Relaxed crystal structures

Cu2HgSiS4 (I-4), relaxed in r2SCAN+rVV10:
{"group": "I-4", "cell": {"a": 5.34, "c": 10.692}, "sites": [["Cu", "2a", 0, 0, 0], ["Si", "2b", 0, 0, 0.5], ["Cu", "2c", 0, 0.5, 0.25], ["Hg", "2d", 0, 0.5, 0.75], ["S", "8g", 0.2571, 0.2155, 0.6114]]}

HgBeSiS4 (I-4), relaxed in r2SCAN+rVV10:
{"group": "I-4", "cell": {"a": 5.401, "c": 9.602}, "sites": [["Hg", "2a", 0, 0, 0], ["Si", "2b", 0, 0, 0.5], ["Be", "2c", 0, 0.5, 0.25], ["S", "8g", 0.2295, 0.2051, 0.6395]]}

HgB2S4 (I-4), relaxed in r2SCAN+rVV10:
{"group": "I-4", "cell": {"a": 5.34, "c": 8.381}, "sites": [["Hg", "2a", 0, 0, 0], ["B", "2b", 0, 0, 0.5], ["B", "2c", 0, 0.5, 0.25], ["S", "8g", 0.2327, 0.1749, 0.6385]]}

HgGaBS4 (I-4), relaxed in r2SCAN+rVV10:
{"group": "I-4", "cell": {"a": 5.318, "c": 9.5}, "sites": [["Hg", "2a", 0, 0, 0], ["B", "2b", 0, 0, 0.5], ["Ga", "2c", 0, 0.5, 0.25], ["S", "8g", 0.1928, 0.2091, 0.6271]]}

HgB2S4 (I-4), relaxed in r2SCAN:
{"group": "I-4", "cell": {"a": 5.363, "c": 8.419}, "sites": [["Hg", "2a", 0, 0, 0], ["B", "2b", 0, 0, 0.5], ["B", "2c", 0, 0.5, 0.25], ["S", "8g", 0.2338, 0.1732, 0.6378]]}

HgB2S4 (P-1), relaxed in r2SCAN+rVV10:
{"group": "P-1", "cell": {"a": 8.203, "b": 5.642, "c": 4.066, "alpha": 80.5, "beta": 54.88, "gamma": 82.72}, "sites": [["Hg", "1d", 0.5, 0, 0], ["B", "2i", 0.1267, 0.8904, -0.0024], ["S", "2i", 0.1023, 0.2177, -0.096], ["S", "2i", 0.3261, 0.708, -0.0279]]}

HgB2S4 (P21/c), relaxed in r2SCAN+rVV10:
{"group": "P2_1/c", "cell": {"a": 3.989, "b": 5.411, "c": 13.337, "beta": 90.38}, "sites": [["Hg", "2c", 0, 0, 0.5], ["B", "4e", 0.4089, 0.1889, 0.3018], ["S", "4e", 0.4251, 0.8498, 0.307], ["S", "4e", 0.2314, 0.3349, 0.4093]]}

BHS2 (P21/c), no spin, relaxed in r2SCAN+rVV10:
{"group": "P2_1/c", "cell": {"a": 4.035, "b": 5.34, "c": 13.261, "beta": 86.59}, "sites": [["H", "4e", 0.2729, 0.0453, 0.461], ["B", "4e", 0.0736, 0.1216, 0.3022], ["S", "4e", 1.061, 0.779, 0.3088], ["S", "4e", 0.227, 0.265, 0.4133]]}
